Relaxed structures: amorphous Si37As6Se57

A learned potential made each cell by melting and quenching, and DFT then relaxed it at 0 K.

A cell of the glass, with its volume free (6 As, 57 Se and 37 Si atoms), relaxed in r2SCAN+rVV10:
100
Lattice="14.8511 0 0 0 14.8511 0 0 0 14.8511" pbc="T T T"
Se 7.226 9.065 0.275
Se 8.588 12.818 0.346
Se 9.148 1.632 0.353
Se 12.12 14.216 0.498
Se 2.99 7.233 0.574
Se 14.486 6.406 0.763
Si 9.16 7.746 0.94
Se 0.858 10.136 1.379
Si 10.983 1.074 1.545
Se 8.56 5.644 1.472
Se 12.321 2.954 1.682
Si 1.105 7.85 1.71
Se 5.759 11.931 1.699
Se 11.537 10.445 2.001
Si 6.54 9.921 2.394
Si 9.947 8.977 2.743
Se 3.216 14.103 2.962
Se 4.869 8.602 3.206
Se 7.252 2.233 3.402
Se 0.486 2.144 3.54
Si 9.747 5.528 3.479
Se 10.39 0.218 3.584
Si 11.425 3.82 3.603
Si 1.315 10.043 3.599
Si 4.545 12.362 3.58
Se 3.71 3.586 3.816
Se 8.222 9.897 3.938
Se 11.011 7.405 3.982
Se 0.959 7.805 3.998
Si 3.596 10.286 4.16
Si 5.321 2.196 4.606
Se 14.834 11.645 4.583
Se 13.059 4.964 4.716
Si 4.283 0.127 4.804
Si 11.009 1.945 4.95
Si 2.099 2.564 5.086
Se 8.165 5.429 5.118
Si 14.172 3.064 5.271
Se 5.711 13.28 5.339
Si 7.841 3.18 5.409
Se 12.861 1.459 6.21
Se 2.774 0.778 6.382
Si 3.785 10.011 6.468
Se 9.492 2.213 6.621
Se 0.981 3.798 6.65
Se 6 2.835 6.699
Si 0.471 11.162 6.768
Se 3.234 7.923 7.248
As 12.354 9.814 7.209
Se 14.67 9.059 7.318
Se 5.891 10.211 7.336
As 2.631 11.882 7.303
As 10.527 6.212 7.849
Se 6.514 6.43 7.791
Se 14.219 12.802 8.114
Se 8.942 9.268 8.243
Si 5.238 8.241 8.322
Si 11.051 8.389 8.629
Si 8.5 7.074 8.79
Si 12.794 11.156 9.144
Se 13.712 6.4 9.277
Se 12.396 2.955 9.51
As 2.684 11.117 9.637
Se 10.757 12.126 9.642
Si 11.733 5.178 9.667
Si 0.575 12.111 10.171
Se 4.313 12.746 10.34
Se 5.078 4.613 10.515
Se 5.05 8.482 10.573
Se 11.395 8.575 10.92
As 14.09 10.408 10.87
Se 3.63 1.454 11.042
Se 1.19 4.168 10.978
Se 8.34 6.655 11.038
Si 6.077 6.533 11.221
Si 14.584 5.905 11.332
Si 10.549 10.668 11.4
Si 11.787 3.752 11.586
Se 0.821 13.878 11.575
Si 3.088 14.168 11.606
Se 9.527 3.496 12.039
Se 8.314 10.625 12.019
Se 9.786 14.527 12.172
Se 0.918 7.647 12.265
Si 4.55 4.495 12.759
Se 12.99 5.373 12.84
Se 12.505 1.982 13.077
Si 2.152 4.33 13.052
Si 10.292 1.687 13.167
As 11.957 11.489 13.17
Si 3.709 1.528 13.343
Se 5.648 6.382 13.467
Se 3.792 14.16 13.812
Se 5.528 2.772 13.927
Si 10.516 13.312 13.958
Si 1.365 6.312 14.075
Se 10.757 7.78 14.199
Se 1.828 2.431 14.29
Si 8.761 10.776 14.258
Si 10.894 10.027 14.695

A cell of the glass, with its volume free (6 As, 57 Se and 37 Si atoms), relaxed in r2SCAN+rVV10:
100
Lattice="14.3778 0 0 0 14.3778 0 0 0 14.3778" pbc="T T T"
Se 7.963 4.097 0.039
Si 12.371 8.6 0.148
Se 7.882 8.88 0.065
Si 8.764 1.955 0.241
Si 3.508 6.489 0.91
Si 0.644 6.161 1.007
Se 0.239 1.659 1.143
Si 5.623 9.002 1.081
Se 2.858 13.765 1.16
Si 11.658 5.181 1.363
Se 10.888 7.34 1.354
Se 12.667 10.483 1.424
Si 5.639 11.285 1.595
Si 12.416 1.411 1.693
Se 5.323 5.468 1.861
Se 7.983 0.93 2.12
Se 11.586 13.694 2.193
Se 2 7.313 2.423
Se 13.657 5.103 2.461
Si 3.588 11.951 2.45
Si 1.344 0.257 2.592
Si 5.867 7.459 2.845
Se 10.213 4.345 2.918
Se 7.47 11.696 3.017
Si 9.951 0.551 3.22
Si 11.35 2.402 3.466
As 2.312 10.38 3.547
Se 7.946 7.993 3.655
Se 0.109 13.31 3.864
Se 2.05 1.974 4.025
As 5.422 0.151 4.352
Si 4.439 12.367 4.536
Se 4.642 7.71 4.744
Si 6.342 11.177 5.014
Se 4.798 3.472 5.093
Se 10.284 11.642 5.123
Si 6.539 8.835 5.296
Si 9.593 13.882 5.282
Si 12.533 1.934 5.421
Se 7.907 5.069 5.482
Si 0.271 0.602 5.575
As 3.755 1.377 5.74
Se 2.653 11.617 5.673
Si 7.277 14.202 5.902
Se 12.745 4.146 6.088
Se 13.791 10.25 6.408
Si 6.508 3.599 6.54
Si 11.858 11.457 6.781
As 10.967 0.73 6.896
Se 2.19 6.415 7.044
Se 6.962 12.193 7.018
Se 7.697 1.727 7.198
Se 12.746 13.488 7.255
Si 7.57 6.186 7.437
Se 7.198 8.453 7.42
As 1.832 4.184 7.792
Si 13.87 3.821 8.028
Se 5.891 4.916 8.337
Se 2.345 13.337 8.371
Se 2.911 9.469 8.464
Se 14.321 1.637 8.594
Se 9.531 6.17 8.602
Si 13.435 9.827 8.643
Se 11.191 10.323 8.689
Si 1.744 7.543 8.972
Se 13.842 7.674 9.319
Se 4.965 1.222 9.425
Si 2.165 11.359 9.557
Se 12.549 4.391 9.835
Si 12.906 2.186 10.299
As 1.976 4.182 10.308
Se 0.004 11.19 10.252
Si 3.439 14.037 10.264
Se 11.093 0.802 10.534
Si 8.55 5.8 10.613
Se 8.514 3.546 10.698
Se 2.815 6.421 10.667
Si 3.841 2.638 10.869
Se 6.587 6.94 11.089
Se 3.651 11.943 11.22
Se 8.139 10.357 11.264
Se 2.773 0.952 12.015
Se 9.897 6.855 12.133
Si 8.103 8.243 12.135
Se 13.968 1.867 12.249
Se 5.05 3.918 12.339
Si 7.189 3.145 12.504
Si 12.055 0.677 12.605
Se 11.559 9.628 12.627
Se 7.586 0.948 12.892
Se 13.08 13.088 13.235
Si 7.977 11.031 13.439
Se 11.691 4.202 13.676
Se 14.096 7.376 13.674
Se 4.144 8.254 13.91
Se 6.088 12.192 13.896
Si 11.659 11.465 13.98
Se 2.222 4.921 14.243
Si 11.108 2.029 14.268
Se 9.568 12.395 14.311

A cell of the glass, with its volume free (6 As, 57 Se and 37 Si atoms), relaxed in r2SCAN+rVV10:
100
Lattice="14.4202 0 0 0 14.4202 0 0 0 14.4202" pbc="T T T"
Si 12.845 1.233 0.167
Se 5.185 13.472 0.24
Se 0.128 14.144 0.154
Se 9.836 4.591 0.338
Se 2.447 6.605 0.378
Si 2.173 10.239 0.409
Se 10.014 8.375 0.863
Se 6.876 6.798 1.026
Si 1.053 8.301 1.093
Si 5.276 11.368 1.189
Se 7.55 1.667 1.474
Si 9.114 6.395 1.516
Se 7.426 10.745 1.58
Si 9.641 0.78 1.782
Si 12.126 8.256 1.785
Se 1.941 12.003 1.822
Si 6.23 14.31 2.082
Se 1.012 4.009 2.321
As 12.736 1.037 2.587
Se 12.226 10.399 2.715
As 4.271 5.842 2.946
Se 10.769 2.368 2.975
Si 3.798 11.275 2.982
Si 7.574 12.578 2.953
Se 9.749 13.225 2.966
Se 12.679 6.628 3.086
Si 0.97 8.34 3.442
Si 14.263 2.548 3.558
Se 4.728 0.533 3.73
Se 9.512 5.887 3.714
Se 5.875 4.396 4
Si 2.296 4.977 4.026
Si 2.988 9.408 4.149
Si 13.745 9.806 4.272
Si 4.634 12.798 4.549
Si 7.425 5.973 4.628
Si 4.465 7.643 4.589
As 6.745 8.263 4.767
Se 1.044 6.612 4.994
Se 0.246 11.79 4.989
Se 6.786 12.125 5.057
Si 0.846 2.334 5.581
Se 13.115 3.514 5.605
Se 2.725 3.531 5.815
Si 2.108 10.817 5.866
Se 12.631 8.958 6.084
Se 11.134 0.043 6.166
Se 3.456 12.6 6.503
Se 4.124 6.696 6.637
Si 12.672 1.536 6.889
Se 7.85 5.552 6.853
Si 6.337 7.271 6.903
Se 0.375 0.65 6.995
Se 8.82 10.54 7.599
Se 8.1 1.652 7.672
Si 14.135 8.749 7.773
Se 1.701 9.884 7.928
Si 10.109 0.694 8.137
Se 0.146 6.507 8.206
Se 4.657 1.831 8.603
Se 10.872 6.07 8.63
Se 11.711 2.218 8.826
As 6.183 8.51 8.912
Se 6.301 12.939 8.909
Si 6.602 0.75 9.173
Si 8.375 12.021 9.268
As 8.643 8.865 9.381
Se 3.247 6.119 9.49
Si 12.806 6.922 9.547
Se 12.835 9.196 9.61
Se 0.642 3.317 9.849
Se 10.024 13.539 9.792
Se 6.722 4.719 10.103
Si 5.406 6.565 10.099
Si 5.274 2.949 10.512
Si 10.652 5.62 10.834
Se 13.803 0.21 10.944
Se 8.351 10.612 11.059
Se 6.74 1.399 11.374
Se 9.699 3.626 11.414
Se 2.058 8.833 11.422
As 2.159 5.322 11.483
Se 12.769 5.954 11.591
Si 0.38 2.171 11.683
Se 9.249 7.103 11.908
Se 2.404 12.597 12.021
Si 3.625 3.544 12.091
Se 5.489 7.368 12.333
Se 13.623 11.228 12.477
Si 0.249 13.244 12.458
Si 3.017 7.153 12.666
Si 1.406 10.661 12.704
Se 2.39 1.799 12.872
Si 8.685 5.099 12.859
Se 13.319 3.062 13.314
Si 6.455 5.534 13.559
Se 4.914 3.916 14.021
Se 10.679 0.536 14.141
Se 4.378 9.872 14.186
Se 13.526 8.226 14.347

A cell of the glass, with its volume free (6 As, 57 Se and 37 Si atoms), relaxed in r2SCAN+rVV10:
100
Lattice="14.5211 0 0 0 14.5211 0 0 0 14.5211" pbc="T T T"
Si 0.31 6.213 0.26
Si 12.774 12.262 0.264
Si 13.835 2.691 0.538
Se 2.024 9.79 0.557
Se 1.513 2.146 0.662
Se 12.963 10.044 0.75
Se 5.169 3.741 1.081
Si 3.704 5.443 1.519
Si 11.802 0.755 1.679
Se 9.598 1.249 1.696
Se 4.494 7.553 1.88
Se 8.648 4.873 2.199
Si 0.156 13.461 2.194
Se 14.311 7.136 2.296
Se 8.161 8.482 2.473
As 12.305 13.105 2.474
Si 0.773 1.157 2.606
Se 13.237 2.372 2.831
Si 6.633 3.98 2.827
Se 2.552 4.597 3.279
Se 1.651 12.215 3.396
Si 7.925 6.52 3.608
Se 6.727 1.878 3.736
Si 8.959 1.383 3.925
Si 1.09 6.194 3.933
Se 10.712 10.291 4.215
Se 5.956 5.575 4.317
Se 2.166 1.388 4.354
Si 8.758 9.156 4.588
Se 10.366 2.934 4.798
Se 8.849 13.845 4.946
Si 2.314 13.71 5.035
Se 6.881 10.448 5.1
Se 1.988 7.744 5.345
Se 14.366 4.942 5.363
Se 8.931 7.115 5.567
Se 4.51 13.607 5.697
Se 12.336 12.931 6.215
Si 11.586 10.728 6.309
Se 13.915 1.705 6.557
Si 10.45 14.174 6.581
Se 13.619 9.724 6.694
Si 1.096 6.189 6.824
Si 10.414 1.975 6.88
Se 1.317 13.11 7.003
Se 11.776 6.318 7.112
Se 3.818 10.281 7.235
Si 6.113 10.278 7.244
Si 3.475 12.55 7.454
Se 2.671 4.787 7.711
Se 8.325 2.174 7.798
Se 10.012 9.869 7.751
Si 12.419 2.514 7.894
Se 6.867 8.303 8.119
As 8.154 4.544 8.277
Se 6.826 12.134 8.361
As 3.839 6.678 8.625
Si 11.175 8.013 8.573
Si 12.114 4.713 8.728
Se 9.775 13.448 8.674
Si 0.182 7.068 8.845
Si 13.285 8.973 8.858
Se 3.644 13.323 9.63
Se 5.378 2.085 9.669
Si 10.019 4.88 9.804
Se 2.043 7.863 9.868
Se 13.525 12.892 9.861
Si 6.505 4.014 10.01
Si 11.55 14.042 9.976
Se 12.349 1.641 10.062
Se 13.858 5.335 10.114
Si 5.473 12.126 10.233
Se 9.94 7.165 10.309
Si 6.669 8.769 10.339
As 4.616 5.432 10.612
Si 13.357 10.71 10.567
As 7.403 1.335 10.789
Se 4.643 9.949 10.757
Se 8.405 10.074 11.018
Si 6.007 6.986 11.695
Se 9.952 3.812 11.807
Se 11.534 10.22 11.822
Se 0.71 10.761 11.932
Se 10.341 13.921 11.934
Si 7.653 3.884 12.029
Se 6.398 12.977 12.133
Si 7.528 11.084 12.849
Si 4.928 8.661 12.933
Se 14.129 7.52 13.035
Se 6.947 2.026 13.102
Si 11.095 12.115 13.064
Se 7.316 5.975 13.206
Si 0.15 9.57 13.799
Se 12.371 1.287 14.038
As 2.496 5.772 14.015
Se 13.271 4.633 14.146
Se 6.324 9.795 14.311
Se 9.235 11.591 14.339
Si 3.286 7.992 14.482
Se 0.389 13.076 14.467

A cell of the glass, with its volume free (6 As, 57 Se and 37 Si atoms), relaxed in r2SCAN+rVV10:
100
Lattice="14.3879 0 0 0 14.3879 0 0 0 14.3879" pbc="T T T"
Si 13.028 0.531 0.055
Se 2.417 7.154 0.395
Si 10.18 8.831 0.605
Se 8.929 10.755 0.687
Si 5.577 2.447 0.783
As 10.644 3.722 0.847
Se 3.63 12.669 1.039
As 4.661 10.501 1.065
Se 5.219 4.64 1.325
Se 12.853 13.053 1.415
Si 13.087 7.343 1.455
Se 12.161 9.438 1.514
Si 14.156 3.687 1.585
Si 2.807 9.057 1.63
As 12.362 2.14 1.706
Se 9.314 7.027 1.709
Si 11.255 5.766 1.848
Se 0.911 10.283 1.763
Se 1.795 2.668 2.093
Si 1.901 12.223 2.478
Se 5.516 1.526 2.871
Si 8.463 10.992 2.893
Se 7.398 12.988 3.041
As 0.15 13.845 2.965
Se 0.042 7.122 3.318
Si 5.578 3.744 3.401
Si 5.085 9.999 3.369
Se 3.729 8.159 3.539
Si 13.717 4.941 3.557
Se 7.24 9.24 3.7
Se 11.499 5.131 4.054
Se 10.266 11.397 4.251
Se 7.554 4.373 4.37
Se 13.624 12.257 4.592
Si 2.697 12.306 4.668
Si 8.737 12.971 4.901
Se 0.353 3.506 5.01
Se 2.689 0.224 5.137
Se 4.149 4.244 5.103
Se 4.771 11.456 5.094
Se 9.225 0.753 5.403
Se 6.412 7.204 6.209
As 0.96 11.651 6.164
As 6.18 4.744 6.31
Se 1.265 6.762 6.585
Se 7.884 12.252 6.915
Si 1.351 13.925 6.868
Si 0.696 4.51 7.031
Si 8.16 0.083 7.316
Se 13.767 0.613 7.328
Se 6.126 1.084 7.636
Se 13.011 5.014 8.098
Se 2.11 3.383 8.195
Se 11.863 12.152 8.16
Si 14.269 6.85 8.319
Si 5.866 7.485 8.361
Se 4.129 12.229 8.379
Se 13.433 8.923 8.509
Se 3.917 6.407 8.66
Se 9.645 9.507 8.679
Si 2.418 13.655 8.895
Se 9.514 0.682 9.048
Si 13.355 13.642 9.126
Se 5.929 9.585 9.198
Si 5.33 14 9.194
Se 7.668 6.523 9.607
Si 10.386 11.438 9.769
Si 7.941 8.877 10.018
Se 0.774 12.498 9.983
Se 3.608 0.764 10.167
Si 9.024 13.319 10.407
Se 0.999 6.106 10.503
Se 12.628 0.789 10.648
Si 3.084 7.247 10.612
Si 12.772 8.727 10.704
Se 6.756 12.997 10.737
Se 6.113 3.507 10.963
Se 2.205 9.265 11.228
Si 6.371 5.683 11.482
Se 11.249 7.103 11.523
Se 9.843 3.107 11.59
Si 11.587 10.523 11.56
Si 0.322 8.008 11.813
Se 4.65 6.949 12.241
Se 7.997 9.319 12.203
Se 13.043 3.823 12.312
Si 7.846 3.483 12.522
Si 11.98 13.968 12.489
Si 10.278 8.879 12.635
Se 9.685 13.7 12.588
Se 13 11.905 12.662
Se 2.11 4.008 13.029
Si 10.967 4.637 13.047
Se 7.76 5.693 13.239
Se 0.831 0.384 13.614
Se 4.21 1.342 13.742
Si 0.081 4.706 13.835
Si 0.238 7.068 14.027
Se 7.6 1.955 14.201
Si 2.132 2.133 14.298

A cell of the glass, with its volume free (6 As, 57 Se and 37 Si atoms), relaxed in r2SCAN+rVV10:
100
Lattice="14.1027 0 0 0 14.1027 0 0 0 14.1027" pbc="T T T"
Si 12.124 6.152 0.005
Se 2.894 1.75 0.232
As 6.577 0.258 0.275
Si 1.525 6.481 0.541
Se 9.949 13.44 0.719
Se 8.417 5.466 0.85
Si 11.143 8.118 0.912
Se 4.615 11.056 1.051
Si 10.273 1.528 1.237
Se 13.832 5.188 1.203
Si 4.819 1.341 1.402
Se 13.001 9.404 1.443
Si 13.072 11.756 1.607
Se 1.24 12.094 1.554
Se 5.403 3.524 1.866
Se 12.32 2.075 2.018
Se 2.2 8.013 2.045
Se 7.361 8.859 2.138
Si 7.627 3.851 2.31
Si 9.5 8.147 2.648
Se 8.68 1.901 2.829
Si 4.983 12.112 3.033
Se 4.286 0.184 3.319
Se 1.78 4.379 3.629
Si 0.879 13.005 3.639
Se 0.971 1.191 3.715
Se 7.184 12.327 3.686
Si 2.186 6.619 3.848
Se 10.249 10.053 3.753
Si 12.808 0.805 3.872
Si 7.981 10.187 3.897
As 12.643 12.511 3.86
Se 11.266 5.531 4.197
Si 9.186 6.468 4.234
Se 7.43 5.016 4.251
Se 3.816 10.71 4.444
Se 4.379 6.448 4.475
Si 3.426 4.526 5.279
Se 0.672 7.555 5.285
Si 2.288 12.205 5.366
Se 4.849 2.785 5.555
Se 7.461 9.51 6.036
Si 12.249 1.072 6.222
Si 8.675 7.557 6.294
Si 11.219 5.534 6.48
Se 3.859 13.381 6.599
Se 1.092 10.793 6.756
Se 8.607 14.022 6.944
As 3.328 1.58 7.049
Se 0.121 0.259 7.089
Si 1.972 7.13 7.128
Se 3.85 8.378 7.055
Se 9.818 3.847 7.187
Se 13.228 4.793 7.219
Se 2.511 4.87 7.332
Se 10.768 7.636 7.259
Se 11.563 11.589 7.433
Si 10.817 13.779 7.461
Si 11.895 2.977 7.586
Se 7.325 6.24 7.642
Si 13.746 12.235 7.776
Se 6.767 2.699 8.851
Si 7.683 0.578 8.965
Si 4.826 1.471 8.978
Se 1.141 7.934 9.058
As 5.867 9.5 9.173
Si 3.621 8.515 9.35
Se 5.761 13.513 9.344
Si 7.086 7.568 9.51
Si 11.156 0.343 9.684
Se 12.18 2.395 9.791
Se 0.294 12.149 9.972
As 3.951 6.25 10.095
Se 8.927 8.825 10.071
Se 3.217 2.21 10.496
Se 12.302 7.911 10.57
Se 9.108 0.178 10.705
Si 12.572 13.07 11.01
Se 3.228 10.035 11.124
Se 0.431 4.831 11.242
As 6.115 6.204 11.294
Se 9.7 5.376 11.444
Si 5.517 9.761 11.443
Si 10.217 7.614 11.466
Si 2.327 6.073 11.785
Si 13.314 6.579 12.086
Se 11.449 11.413 12.137
Se 3.555 13.089 12.197
Se 6.873 11.444 12.259
Si 4.013 1.204 12.395
Se 6.236 1.686 12.482
Se 13.274 0.231 12.814
Se 1.055 7.891 12.797
Se 6.017 8.021 12.853
Se 10.175 2.557 13.302
Se 9.649 8.712 13.391
Si 5.331 12.512 13.518
Si 10.185 4.81 13.625
Se 3.252 5.317 13.736
Si 11.967 12.788 13.888
